Relaxed structures from a DFT study of these cases:
- (cyclopentadienyl)tris(dimethylamido)hafnium adsorbed on a full inhibitor layer of 1,3-dimethylimidazol-2-ylidene (bound by IMe → C5H7N2* + ½ H2; 3.4 per nm²) on bare Cu(111)
- the reaction HfCp(NMe2)3 → C11H22HfN3* + H* (by C-H scission; HfCp(NMe2)3 = (cyclopentadienyl)tris(dimethylamido)hafnium) at a full inhibitor layer of 1,3-dimethylimidazol-2-ylidene (bound by IMe → C5H7N2* + ½ H2; 3.4 per nm²) on bare Cu(111)
- the reaction HfCp(NMe2)3 → Hf(C5H5)(NMe2)2* + NMe2* (HfCp(NMe2)3 = (cyclopentadienyl)tris(dimethylamido)hafnium) at a full inhibitor layer of 1,3-dimethylimidazol-2-ylidene (bound by IMe → C5H7N2* + ½ H2; 3.4 per nm²) on bare Cu(111)
- (cyclopentadienyl)tris(dimethylamido)hafnium adsorbed on a full inhibitor layer of 1,3-dimethylimidazol-2-ylidene (bound by IMe → C5H7N2* + ½ H2; 3.4 per nm²), less one molecule per cell, on bare Cu(111)
- the reaction HfCp(NMe2)3 → C11H22HfN3* + H* (by C-H scission; HfCp(NMe2)3 = (cyclopentadienyl)tris(dimethylamido)hafnium) at a full inhibitor layer of 1,3-dimethylimidazol-2-ylidene (bound by IMe → C5H7N2* + ½ H2; 3.4 per nm²), less one molecule per cell, on bare Cu(111)
- the reaction HfCp(NMe2)3 → Hf(C5H5)(NMe2)2* + NMe2* (HfCp(NMe2)3 = (cyclopentadienyl)tris(dimethylamido)hafnium) at a full inhibitor layer of 1,3-dimethylimidazol-2-ylidene (bound by IMe → C5H7N2* + ½ H2; 3.4 per nm²), less one molecule per cell, on bare Cu(111)

They can include metastable forms and reference structures, such as a clean host or a free molecule. Learned potentials proposed many of the starting structures, and made any amorphous part.

A slab (C31Cu108H51HfN11), relaxed in r2SCAN+rVV10 with the first 54 atoms held:
202
Lattice="13.0813 0 0 -6.5407 11.3288 0 0 0 30" pbc="T T F"
Cu 2.907 0 6
Cu 7.267 0 6
Cu 11.628 0 6
Cu 0.727 1.259 6
Cu 5.087 1.259 6
Cu 9.448 1.259 6
Cu -1.454 2.518 6
Cu 2.907 2.518 6
Cu 7.267 2.518 6
Cu 0.727 3.776 6
Cu 5.087 3.776 6
Cu 9.448 3.776 6
Cu -1.454 5.035 6
Cu 2.907 5.035 6
Cu 7.267 5.035 6
Cu -3.634 6.294 6
Cu 0.727 6.294 6
Cu 5.087 6.294 6
Cu -1.454 7.553 6
Cu 2.907 7.553 6
Cu 7.267 7.553 6
Cu -3.634 8.811 6
Cu 0.727 8.811 6
Cu 5.087 8.811 6
Cu -5.814 10.07 6
Cu -1.453 10.07 6
Cu 2.907 10.07 6
Cu 1.454 0 8.056
Cu 5.814 0 8.056
Cu 10.174 0 8.056
Cu -0.727 1.259 8.056
Cu 3.634 1.259 8.056
Cu 7.994 1.259 8.056
Cu 1.454 2.518 8.056
Cu 5.814 2.518 8.056
Cu 10.174 2.518 8.056
Cu -0.727 3.776 8.056
Cu 3.634 3.776 8.056
Cu 7.994 3.776 8.056
Cu -2.907 5.035 8.056
Cu 1.454 5.035 8.056
Cu 5.814 5.035 8.056
Cu -0.727 6.294 8.056
Cu 3.634 6.294 8.056
Cu 7.994 6.294 8.056
Cu -2.907 7.553 8.056
Cu 1.454 7.553 8.056
Cu 5.814 7.553 8.056
Cu -5.087 8.811 8.056
Cu -0.727 8.811 8.056
Cu 3.634 8.811 8.056
Cu -2.907 10.07 8.056
Cu 1.454 10.07 8.056
Cu 5.814 10.07 8.056
Cu 13.078 0.003 10.094
Cu 6.535 1.245 10.072
Cu 10.868 1.246 10.093
Cu 2.158 1.269 10.149
Cu 0.01 2.477 10.121
Cu 8.73 2.497 10.084
Cu -2.168 3.782 10.111
Cu 2.184 3.76 10.079
Cu 6.519 3.754 10.091
Cu -0.026 5.006 10.122
Cu 8.724 5.053 10.097
Cu 2.169 6.268 10.061
Cu 6.527 6.282 10.091
Cu -0.018 7.537 10.068
Cu 4.362 7.508 10.094
Cu -2.206 8.794 10.093
Cu 2.177 8.818 10.104
Cu 6.533 8.789 10.064
Cu 4.316 10.047 10.095
Cu -4.362 10.056 10.083
Cu -0.005 10.057 10.075
Cu -2.2 11.317 10.073
Cu 4.335 2.541 10.172
Cu 4.399 5.017 10.169
Cu -2.2 6.248 10.202
Cu -4.338 7.543 10.153
Cu 2.191 11.321 10.158
Cu 7.28 5.009 12.046
Cu 2.908 0.019 12.088
Cu 5.079 1.217 12.08
Cu 7.27 2.478 12.063
Cu 11.623 2.482 12.068
Cu 0.743 3.744 12.094
Cu 9.456 3.786 12.055
Cu 2.907 5.055 12.072
Cu 0.724 6.293 12.077
Cu 2.886 7.509 12.053
Cu 7.243 7.546 12.089
Cu -1.44 7.557 12.103
Cu 0.678 8.786 12.096
Cu 5.061 8.804 12.066
Cu 7.232 10.013 12.051
Cu -1.443 10.071 12.1
Cu 0.688 11.302 12.111
Cu 5.022 11.284 12.059
Cu -3.623 8.891 12.218
Cu 0.644 1.136 12.313
Cu 9.438 1.29 12.276
Cu 2.875 2.553 12.268
Cu 5.144 3.734 12.339
Cu 5.101 6.325 12.293
Cu 9.427 6.312 12.345
Cu 2.848 10.001 12.309
Cu -1.415 4.992 12.376
C 0.891 0.986 14.245
C 2.261 3.034 14.15
H 1.525 3.851 14.235
C 9.123 6.678 14.245
C -3.497 9.129 14.198
C 2.623 10.181 14.233
C 9.387 1.341 14.272
C 5.41 3.927 14.269
C 5.503 6.435 14.257
H 7.849 4.134 14.424
N -1.115 4.894 14.381
H 2.907 7.378 14.384
H 4.513 1.289 14.532
H -0.863 2.823 14.493
H 6.481 6.879 14.474
H 1.198 7.761 14.492
H -2.454 9.317 14.481
H 5.28 10.627 14.471
H 6.275 1.191 14.586
H 8.533 1.932 14.615
H -4.094 9.95 14.606
H 10.291 1.805 14.676
H 3.137 3.371 14.705
H 9.59 4.013 14.661
H -1.109 6.947 14.659
H 6.637 9.521 14.694
H 4.771 7.066 14.769
N 9.258 0.031 14.902
N 1.704 1.887 14.855
N 5.475 5.125 14.916
N -3.925 7.898 14.856
C 2.155 7.857 15.018
C 5.395 1.565 15.119
C -0.957 3.694 15.146
C 8.667 4.392 15.1
C 6.111 10.376 15.133
C -1.027 5.986 15.183
N 2.462 9.252 15.226
N 0.453 0.188 15.268
N 5.462 3.004 15.283
N 8.769 5.824 15.254
H -1.806 3.522 15.833
H -0.052 3.737 15.79
H -0.026 6.01 15.78
H -1.876 6.017 16.021
H 2.103 7.365 15.988
H 5.337 1.103 16.106
H 8.485 3.94 16.074
H 5.723 10.109 16.117
C 1.796 1.651 16.206
C -4.276 7.805 16.183
C 5.55 4.953 16.279
C 2.634 11.173 16.263
C 8.558 6.494 16.437
H -0.271 8.295 16.441
C 1.011 0.572 16.469
C 5.537 3.617 16.515
C 2.469 9.842 16.47
H 1.842 4.844 16.639
H -1.688 9.331 16.609
H -4.32 8.675 16.817
H 2.395 2.268 16.855
H 5.613 5.792 16.95
H 9.244 0.667 16.954
C -0.866 8.867 17.171
H 3.173 5.812 17.27
H 8.227 5.988 17.328
H 0.806 0.048 17.388
H 5.569 3.056 17.434
H 2.35 9.267 17.372
C 2.205 5.363 17.532
H -0.201 9.653 17.55
H 9.951 4.018 17.695
Hf -0.777 6.163 17.77
H -0.644 3.042 18.012
N 1.266 6.369 17.984
N -1.367 8.012 18.242
H 2.41 4.6 18.305
C -2.402 4.364 18.41
C -1.092 3.84 18.587
H -2.972 9.274 18.743
H 2.8 7.553 18.819
C 1.826 7.114 19.091
C -2.119 8.761 19.211
C -2.578 5.415 19.337
H -3.458 6.031 19.436
H 1.159 7.924 19.394
C -0.471 4.563 19.631
H -1.499 9.538 19.681
H 0.536 4.414 19.991
H 2.01 6.478 19.976
H -2.502 8.111 19.996
C -1.382 5.543 20.089
H -1.191 6.269 20.866

A slab (C31Cu108H51HfN11), relaxed in r2SCAN+rVV10 with the first 54 atoms held:
202
Lattice="13.0813 0 0 -6.5407 11.3288 0 0 0 30" pbc="T T F"
Cu 2.907 0 6
Cu 7.267 0 6
Cu 11.628 0 6
Cu 0.727 1.259 6
Cu 5.087 1.259 6
Cu 9.448 1.259 6
Cu -1.454 2.518 6
Cu 2.907 2.518 6
Cu 7.267 2.518 6
Cu 0.727 3.776 6
Cu 5.087 3.776 6
Cu 9.448 3.776 6
Cu -1.454 5.035 6
Cu 2.907 5.035 6
Cu 7.267 5.035 6
Cu -3.634 6.294 6
Cu 0.727 6.294 6
Cu 5.087 6.294 6
Cu -1.454 7.553 6
Cu 2.907 7.553 6
Cu 7.267 7.553 6
Cu -3.634 8.811 6
Cu 0.727 8.811 6
Cu 5.087 8.811 6
Cu -5.814 10.07 6
Cu -1.453 10.07 6
Cu 2.907 10.07 6
Cu 1.454 0 8.056
Cu 5.814 0 8.056
Cu 10.174 0 8.056
Cu -0.727 1.259 8.056
Cu 3.634 1.259 8.056
Cu 7.994 1.259 8.056
Cu 1.454 2.518 8.056
Cu 5.814 2.518 8.056
Cu 10.174 2.518 8.056
Cu -0.727 3.776 8.056
Cu 3.634 3.776 8.056
Cu 7.994 3.776 8.056
Cu -2.907 5.035 8.056
Cu 1.454 5.035 8.056
Cu 5.814 5.035 8.056
Cu -0.727 6.294 8.056
Cu 3.634 6.294 8.056
Cu 7.994 6.294 8.056
Cu -2.907 7.553 8.056
Cu 1.454 7.553 8.056
Cu 5.814 7.553 8.056
Cu -5.087 8.811 8.056
Cu -0.727 8.811 8.056
Cu 3.634 8.811 8.056
Cu -2.907 10.07 8.056
Cu 1.454 10.07 8.056
Cu 5.814 10.07 8.056
Cu 6.521 3.76 10.049
Cu 0.014 0.008 10.112
Cu 6.535 1.247 10.088
Cu 10.906 1.236 10.072
Cu 0.023 2.505 10.135
Cu 4.33 2.512 10.113
Cu 8.695 2.496 10.072
Cu -2.169 3.759 10.068
Cu 0.014 5.015 10.072
Cu 4.351 5.012 10.105
Cu 8.713 5.042 10.125
Cu -2.199 6.27 10.105
Cu 2.188 6.268 10.096
Cu 6.534 6.266 10.096
Cu 4.346 7.534 10.079
Cu -0.002 7.573 10.103
Cu -2.2 8.798 10.097
Cu 2.137 8.799 10.13
Cu 6.535 8.79 10.071
Cu -4.358 10.026 10.101
Cu 4.351 10.054 10.079
Cu -2.197 11.312 10.074
Cu 2.152 11.305 10.1
Cu 2.151 1.282 10.193
Cu 2.178 3.768 10.217
Cu -4.335 7.531 10.175
Cu 0.01 10.063 10.155
Cu 9.467 3.705 12.05
Cu 0.729 6.313 12.046
Cu 5.068 1.199 12.07
Cu 9.455 1.237 12.084
Cu 7.267 2.546 12.115
Cu 11.591 2.463 12.087
Cu 5.11 3.745 12.133
Cu -1.453 5.004 12.078
Cu 5.091 6.326 12.114
Cu -1.457 7.52 12.066
Cu 7.244 7.517 12.113
Cu 2.903 7.586 12.112
Cu 5.079 8.798 12.117
Cu 7.256 10.006 12.065
Cu -1.477 10.052 12.092
Cu 2.916 10.054 12.123
Cu -3.651 11.283 12.082
Cu 5.046 11.285 12.104
Cu 7.274 0.076 12.222
Cu 0.674 3.799 12.218
Cu 7.234 5.011 12.154
Cu 2.947 5.102 12.22
Cu 0.665 1.185 12.347
Cu 2.954 2.478 12.331
Cu 9.446 6.178 12.324
Cu -3.622 8.778 12.31
Cu 0.709 8.826 12.371
H 6.525 3.738 13.115
C 0.186 3.953 14.145
C 3.448 5.265 14.144
C 7.278 0.361 14.199
C 0.158 1.447 14.235
C 3.282 2.766 14.242
H 4.455 5.654 14.341
C -3.388 6.225 14.254
C -3.297 8.729 14.289
C 0.442 9.208 14.277
H 7.011 10.133 14.307
H 2.632 0.143 14.372
H -0.712 4.532 14.386
H 8.271 0.684 14.535
H 6.557 1.11 14.548
H 10.502 3.435 14.527
H 8.748 3.613 14.505
H 0.853 6.581 14.473
H 1.026 4.467 14.613
H 2.759 5.956 14.64
H -2.376 9.245 14.579
H -0.89 6.635 14.716
N 0.038 2.67 14.823
N 3.359 3.985 14.842
H -4.127 9.263 14.761
H 7.123 5.08 14.853
N -3.248 7.407 14.915
H 5.71 7.356 14.911
N 0.429 10.433 14.874
H 4.304 0.088 14.954
C 9.651 3.848 15.075
H 5.427 10.098 15.084
C 3.3 0.451 15.183
N 9.78 5.281 15.247
C 0.068 6.917 15.152
C 6.452 10.466 15.188
N -0.058 0.575 15.268
N 3.285 1.889 15.292
H 7.423 7.309 15.333
N 0.166 8.346 15.302
C 6.622 4.952 15.806
C 6.416 7.273 15.751
H 2.957 0.02 16.124
H 9.589 3.383 16.06
H 0.185 6.442 16.126
H 6.913 10.058 16.089
C -0.245 2.561 16.164
C 3.374 3.874 16.213
H 6.417 3.954 16.17
C 0.143 10.332 16.218
C -3.085 7.211 16.267
C -0.313 1.24 16.448
H 2.524 7.266 16.424
H 6.275 8.116 16.422
C 3.333 2.549 16.499
C -3.118 5.872 16.478
N 6.207 6.015 16.483
C -0.03 9.014 16.489
H 4.08 8.04 16.696
H -0.36 3.431 16.788
H 3.411 4.744 16.851
H -2.957 8.036 16.946
H 0.103 11.2 16.854
C 3.163 7.717 17.195
H 12.568 0.715 17.367
H 3.309 2.02 17.438
H -3.034 5.291 17.382
H -0.265 8.497 17.404
H 2.653 8.617 17.564
H 5.777 3.128 17.996
H -5.167 9.108 18.241
H 1.527 5.881 18.252
N 3.44 6.78 18.279
Hf 5.407 6.297 18.447
H 8.11 7.387 18.565
H 5.723 10.173 18.723
C 5.778 3.801 18.838
C 2.214 6.404 18.939
N 6.175 8.124 18.933
C 7.611 8.295 18.922
H 7.903 4.455 18.963
H 1.68 7.29 19.312
H 3.641 3.798 19.442
C 6.896 4.505 19.351
H 4.42 9.17 19.388
C 5.501 9.319 19.383
C 4.648 4.153 19.603
H 2.403 5.747 19.787
H 8.011 8.537 19.919
C 6.452 5.294 20.44
H 5.813 9.612 20.398
C 5.057 5.083 20.59
H 7.06 5.956 21.04
H 4.423 5.554 21.327

A slab (C31Cu108H51HfN11), relaxed in r2SCAN+rVV10 with the first 54 atoms held:
202
Lattice="13.0813 0 0 -6.5407 11.3288 0 0 0 30" pbc="T T F"
Cu 2.907 0 6
Cu 7.267 0 6
Cu 11.628 0 6
Cu 0.727 1.259 6
Cu 5.087 1.259 6
Cu 9.448 1.259 6
Cu -1.454 2.518 6
Cu 2.907 2.518 6
Cu 7.267 2.518 6
Cu 0.727 3.776 6
Cu 5.087 3.776 6
Cu 9.448 3.776 6
Cu -1.454 5.035 6
Cu 2.907 5.035 6
Cu 7.267 5.035 6
Cu -3.634 6.294 6
Cu 0.727 6.294 6
Cu 5.087 6.294 6
Cu -1.454 7.553 6
Cu 2.907 7.553 6
Cu 7.267 7.553 6
Cu -3.634 8.811 6
Cu 0.727 8.811 6
Cu 5.087 8.811 6
Cu -5.814 10.07 6
Cu -1.453 10.07 6
Cu 2.907 10.07 6
Cu 1.454 0 8.056
Cu 5.814 0 8.056
Cu 10.174 0 8.056
Cu -0.727 1.259 8.056
Cu 3.634 1.259 8.056
Cu 7.994 1.259 8.056
Cu 1.454 2.518 8.056
Cu 5.814 2.518 8.056
Cu 10.174 2.518 8.056
Cu -0.727 3.776 8.056
Cu 3.634 3.776 8.056
Cu 7.994 3.776 8.056
Cu -2.907 5.035 8.056
Cu 1.454 5.035 8.056
Cu 5.814 5.035 8.056
Cu -0.727 6.294 8.056
Cu 3.634 6.294 8.056
Cu 7.994 6.294 8.056
Cu -2.907 7.553 8.056
Cu 1.454 7.553 8.056
Cu 5.814 7.553 8.056
Cu -5.087 8.811 8.056
Cu -0.727 8.811 8.056
Cu 3.634 8.811 8.056
Cu -2.907 10.07 8.056
Cu 1.454 10.07 8.056
Cu 5.814 10.07 8.056
Cu 0.016 0.012 10.116
Cu 6.538 1.246 10.092
Cu 10.907 1.238 10.075
Cu 0.022 2.507 10.143
Cu 4.328 2.513 10.112
Cu 8.696 2.497 10.077
Cu -2.169 3.757 10.069
Cu 6.522 3.76 10.052
Cu 0.012 5.013 10.075
Cu 4.35 5.01 10.104
Cu 8.71 5.038 10.128
Cu -2.205 6.267 10.105
Cu 2.185 6.261 10.097
Cu 6.531 6.263 10.103
Cu 4.345 7.529 10.077
Cu -0.004 7.572 10.103
Cu -2.201 8.799 10.094
Cu 2.135 8.799 10.126
Cu 6.537 8.791 10.068
Cu -4.36 10.027 10.101
Cu 4.351 10.056 10.072
Cu -2.199 11.311 10.072
Cu 2.155 11.31 10.093
Cu 2.152 1.281 10.196
Cu 2.176 3.762 10.221
Cu -4.337 7.529 10.17
Cu 0.012 10.064 10.154
Cu 5.074 1.199 12.059
Cu 9.462 1.24 12.089
Cu 7.268 2.55 12.123
Cu 11.595 2.465 12.099
Cu 5.117 3.74 12.13
Cu 9.475 3.707 12.057
Cu -1.46 5.002 12.076
Cu 0.726 6.312 12.053
Cu 5.078 6.32 12.128
Cu -1.47 7.515 12.057
Cu 7.238 7.518 12.108
Cu 2.889 7.581 12.1
Cu 5.072 8.799 12.091
Cu 7.249 10.008 12.07
Cu -1.472 10.053 12.087
Cu 2.914 10.053 12.106
Cu -3.653 11.278 12.085
Cu 5.047 11.284 12.105
Cu 7.291 0.077 12.227
Cu 0.676 3.806 12.229
Cu 7.233 5.012 12.167
Cu 2.949 5.085 12.22
Cu 9.434 6.181 12.327
Cu -3.633 8.781 12.299
Cu 0.67 1.19 12.356
Cu 2.95 2.463 12.352
Cu 0.696 8.823 12.375
H 6.534 3.764 13.139
C 3.526 5.222 14.123
H 3.943 0.046 14.213
C 7.436 0.345 14.204
C 3.485 2.718 14.229
C 0.273 3.973 14.172
C 0.264 1.475 14.259
H 4.435 5.796 14.343
C -3.588 6.247 14.273
C -3.343 8.737 14.278
C 0.399 9.224 14.275
H 10.076 3.524 14.364
H -0.628 4.542 14.434
H -0.964 6.806 14.373
H 5.707 7.963 14.439
H -5.848 10.139 14.41
H 8.457 0.608 14.508
H -2.35 9.113 14.544
H 6.772 1.132 14.58
H 1.126 4.491 14.616
H 2.711 5.756 14.627
H 8.357 3.615 14.779
N 3.681 3.938 14.798
H 0.715 6.481 14.798
H 3.085 7.811 14.774
H -4.068 9.396 14.756
H 5.53 10.222 14.819
N 0.155 2.692 14.854
N -3.483 7.434 14.925
N 0.533 10.434 14.886
C 9.361 3.882 15.115
C -0.197 6.974 15.134
H 3.85 9.351 15.087
C 3.609 0.41 15.191
N 3.759 1.843 15.245
C 6.527 10.498 15.162
H 2.565 0.132 15.332
N 0.088 0.599 15.295
N 9.486 5.316 15.28
N 0.043 8.386 15.297
C 5.689 7.56 15.451
C 3.511 8.432 15.574
H 6.548 7.004 15.801
H -2.316 11.282 15.966
H 9.579 3.401 16.069
C 4.072 3.828 16.112
H -0.528 6.553 16.083
H 6.734 10.026 16.123
C -0.082 2.579 16.204
N 4.626 7.735 16.238
C 0.276 10.346 16.235
C -3.435 7.256 16.289
H 2.732 8.694 16.29
C 4.117 2.505 16.398
C -0.132 1.255 16.485
C 9.575 5.921 16.515
C -0.038 9.052 16.498
H 4.263 4.696 16.723
H -0.185 3.445 16.836
H 0.338 11.207 16.88
H 1.686 5.157 16.962
H 1.846 6.915 17.015
H -3.336 8.087 16.967
H 4.364 1.977 17.304
H -0.297 0.726 17.409
H 9.57 5.355 17.432
H 6.908 5.686 17.441
H -0.307 8.553 17.414
C 1.736 6.023 17.639
H 4.704 10.143 17.806
H 3.102 10.878 17.858
H 7.236 8.282 18.037
H 0.766 6.105 18.156
C 6.554 6.182 18.333
Hf 4.275 7.31 18.307
C 3.821 10.281 18.441
N 2.829 5.903 18.588
C 6.727 7.554 18.652
H 2.657 3.811 18.82
N 3.259 9.001 18.82
H 1.328 9.771 19.157
H 4.121 10.881 19.315
H 5.511 4.547 19.406
C 2.635 4.737 19.417
C 5.82 5.581 19.373
C 2.093 9.158 19.657
H 1.656 4.772 19.917
C 6.092 7.795 19.895
H 1.656 8.184 19.885
H 3.399 4.668 20.19
C 5.52 6.575 20.336
H 6.036 8.743 20.409
H 2.332 9.657 20.61
H 4.951 6.435 21.243

A slab (C20Cu108H28N8), relaxed in r2SCAN+rVV10 with the first 54 atoms held:
164
Lattice="13.0813 0 0 -6.5407 11.3288 0 0 0 25" pbc="T T F"
Cu 2.907 0 6
Cu 7.267 0 6
Cu 11.628 0 6
Cu 0.727 1.259 6
Cu 5.087 1.259 6
Cu 9.448 1.259 6
Cu -1.454 2.518 6
Cu 2.907 2.518 6
Cu 7.267 2.518 6
Cu 0.727 3.776 6
Cu 5.087 3.776 6
Cu 9.448 3.776 6
Cu -1.454 5.035 6
Cu 2.907 5.035 6
Cu 7.267 5.035 6
Cu -3.634 6.294 6
Cu 0.727 6.294 6
Cu 5.087 6.294 6
Cu -1.454 7.553 6
Cu 2.907 7.553 6
Cu 7.267 7.553 6
Cu -3.634 8.811 6
Cu 0.727 8.811 6
Cu 5.087 8.811 6
Cu -5.814 10.07 6
Cu -1.453 10.07 6
Cu 2.907 10.07 6
Cu 1.454 0 8.056
Cu 5.814 0 8.056
Cu 10.174 0 8.056
Cu -0.727 1.259 8.056
Cu 3.634 1.259 8.056
Cu 7.994 1.259 8.056
Cu 1.454 2.518 8.056
Cu 5.814 2.518 8.056
Cu 10.174 2.518 8.056
Cu -0.727 3.776 8.056
Cu 3.634 3.776 8.056
Cu 7.994 3.776 8.056
Cu -2.907 5.035 8.056
Cu 1.454 5.035 8.056
Cu 5.814 5.035 8.056
Cu -0.727 6.294 8.056
Cu 3.634 6.294 8.056
Cu 7.994 6.294 8.056
Cu -2.907 7.553 8.056
Cu 1.454 7.553 8.056
Cu 5.814 7.553 8.056
Cu -5.087 8.811 8.056
Cu -0.727 8.811 8.056
Cu 3.634 8.811 8.056
Cu -2.907 10.07 8.056
Cu 1.454 10.07 8.056
Cu 5.814 10.07 8.056
Cu 0.014 0.006 10.106
Cu 6.537 1.235 10.079
Cu 10.906 1.237 10.075
Cu 0.017 2.504 10.147
Cu 4.321 2.507 10.1
Cu 8.71 2.496 10.063
Cu 6.524 3.76 10.073
Cu 10.907 3.756 10.075
Cu 0.009 5.003 10.083
Cu 4.341 5.014 10.089
Cu 8.726 5.047 10.111
Cu -2.203 6.272 10.109
Cu 2.179 6.266 10.095
Cu 6.527 6.274 10.094
Cu 4.345 7.525 10.082
Cu -0.006 7.569 10.106
Cu -2.198 8.8 10.095
Cu 2.137 8.798 10.122
Cu 6.538 8.788 10.069
Cu -4.356 10.037 10.098
Cu 4.352 10.053 10.075
Cu -2.194 11.316 10.076
Cu 2.153 11.309 10.1
Cu 2.151 1.288 10.203
Cu 2.174 3.768 10.233
Cu -4.338 7.535 10.174
Cu 0.012 10.06 10.153
Cu 0.711 6.29 12.05
Cu 5.09 1.225 12.067
Cu 9.455 1.239 12.093
Cu 7.272 2.536 12.076
Cu 11.584 2.47 12.102
Cu 5.122 3.742 12.09
Cu 9.445 3.715 12.068
Cu -1.471 4.998 12.081
Cu 7.246 5.005 12.106
Cu 5.092 6.285 12.141
Cu -1.47 7.515 12.071
Cu 7.235 7.511 12.121
Cu 2.891 7.585 12.096
Cu 5.072 8.785 12.099
Cu 7.256 9.998 12.055
Cu -1.472 10.059 12.088
Cu 2.91 10.052 12.112
Cu -3.638 11.301 12.087
Cu 5.045 11.284 12.094
Cu 7.275 0.062 12.23
Cu 2.944 5.11 12.216
Cu 0.675 1.159 12.333
Cu 0.675 3.775 12.262
Cu 9.429 6.198 12.334
Cu -3.623 8.802 12.288
Cu 2.966 2.501 12.37
Cu 0.697 8.801 12.362
C 3.597 5.378 14.099
C 7.299 0.296 14.209
C 0.205 1.305 14.231
C 3.521 2.866 14.231
C 0.308 3.814 14.222
H 3.991 0.189 14.279
H 4.528 5.931 14.295
C -3.596 6.329 14.273
C -3.293 8.815 14.263
C 0.448 9.139 14.278
H 7.038 9.941 14.302
H 0.716 6.486 14.391
H 8.285 0.639 14.542
H 9.989 3.568 14.467
H -0.574 4.403 14.498
H -2.298 9.187 14.533
H 6.566 1.027 14.568
H 2.812 5.949 14.607
H 8.243 3.775 14.667
H 1.176 4.288 14.687
H -4.018 9.489 14.723
N 3.722 4.094 14.789
H 5.345 10.015 14.79
N 0.132 2.51 14.86
H -0.98 6.591 14.883
N -3.454 7.518 14.917
N 0.479 10.359 14.882
C 9.215 3.984 15.121
C 6.36 10.295 15.084
N -0.058 0.401 15.229
C 3.573 0.567 15.218
C 0.043 6.845 15.173
H 2.517 0.297 15.262
N 3.73 2.002 15.271
N 9.405 5.411 15.285
N 0.205 8.273 15.308
H 6.622 9.816 16.029
H 4.109 0.116 16.053
H 9.279 3.508 16.1
C 4.045 3.993 16.123
H 0.292 6.365 16.119
C -0.168 2.363 16.194
C 0.257 10.252 16.236
C -3.456 7.349 16.283
C -0.294 1.035 16.428
C 4.046 2.674 16.43
C 9.483 6.022 16.517
C 0.076 8.936 16.506
H 4.255 4.864 16.72
H -0.256 3.212 16.85
H 0.27 11.115 16.879
H -3.348 8.182 16.957
H 12.549 0.489 17.325
H 4.24 2.157 17.355
H 9.417 5.464 17.436
H -0.122 8.417 17.429
